Tetragonal ScPd4As2 from first principles

The starting structure is a guess, made by putting other elements into another crystal's structure, and relaxing or resizing it with learned potentials.

Method
r2SCAN: meta-GGA DFT (our DFT code), gave the structure
HSE06: hybrid DFT (our DFT code), at the r2SCAN geometry
PBEsol: plane-wave DFT (our DFT code), relaxed for itself
PET-OMAD-S: machine-learned potential, relaxed for itself

Computing times, on virtual CPUs of a shared AMD EPYC server
Method | k-points | One run
r2SCAN (our DFT code) | 4×4×7 | 63 s on 1 CPU
r2SCAN (VASP) | 4×4×7 | not given
PBEsol (our DFT code) | 4×4×7 | 46 s on 1 CPU
r2SCAN (our DFT code, second run) | 4×4×7 | 38 s on 1 CPU
r2SCAN-L (VASP) | 4×4×7 | not given
rMS-RPBEl (VASP) | 4×4×7 | not given
HSE06 (our DFT code) | 4×4×7 | 52 s on 8 CPUs
PET-OMAD-S | n/a | under 1 s on 1 CPU
One run is the wall time to compute the 14-atom cell from scratch, at fixed geometry with those k-points, plus any analysis of its bands, orbitals and charges, which differs between methods.

HSE06 tends to make a metal's bands too wide and its moments too large, so a GGA is often nearer to measurement. The density of states is a broadened average over interpolated bands, and can be 20% or more from the value at the Fermi level itself.

Properties
Property | r2SCAN | HSE06 | PBEsol | PET-OMAD-S
Formation energy (eV/atom) | −0.653 | n/a | −0.641 | −0.629
Volume per atom (Å³) | 16.65 | n/a | 16.26 | 16.30
Bulk modulus (GPa) | n/a | n/a | 153 | 142
Density of states within 0.4 eV of E_F (states/eV per atom) | 0.53 | 0.40 | 0.57 | n/a
Highest phonon at Γ (cm⁻¹) | n/a | n/a | 250 | 264

It has no band gap in r2SCAN. It has none in HSE06 either.

Stability
At 0 K, PBEsol finds no imaginary vibration at the zone centre.

Structure
The crystal is tetragonal (P42/mnm). Its primitive cell in extended XYZ format, in Å:
14
Lattice="7.606 0 0 0 7.606 0 0 0 4.0293" pbc="T T T"
Sc 0 0 0
Sc 3.803 3.803 2.015
As 2.022 2.022 0
As 5.584 5.584 0
As 1.781 5.825 2.015
As 5.825 1.781 2.015
Pd 1.315 4.368 0
Pd 6.291 3.238 0
Pd 7.041 5.118 2.015
Pd 0.565 2.488 2.015
Pd 5.118 7.041 2.015
Pd 2.488 0.565 2.015
Pd 3.238 6.291 0
Pd 4.368 1.315 0